Relaxed crystal structures

Ni9RhIr2 (C2/m), relaxed in r2SCAN:
{"group": "C2/m", "cell": {"a": 12.434, "b": 5.064, "c": 4.412, "beta": 90.48}, "sites": [["Rh", "2a", 0, 0, 0], ["Ir", "4i", 0.334, 0, 0.6677], ["Ni", "2b", 0, 0.5, 0], ["Ni", "4h", 0, 0.2509, 0.5], ["Ni", "4i", 0.1667, 0, 0.3358], ["Ni", "8j", 0.167, 0.2506, 0.8334]]}
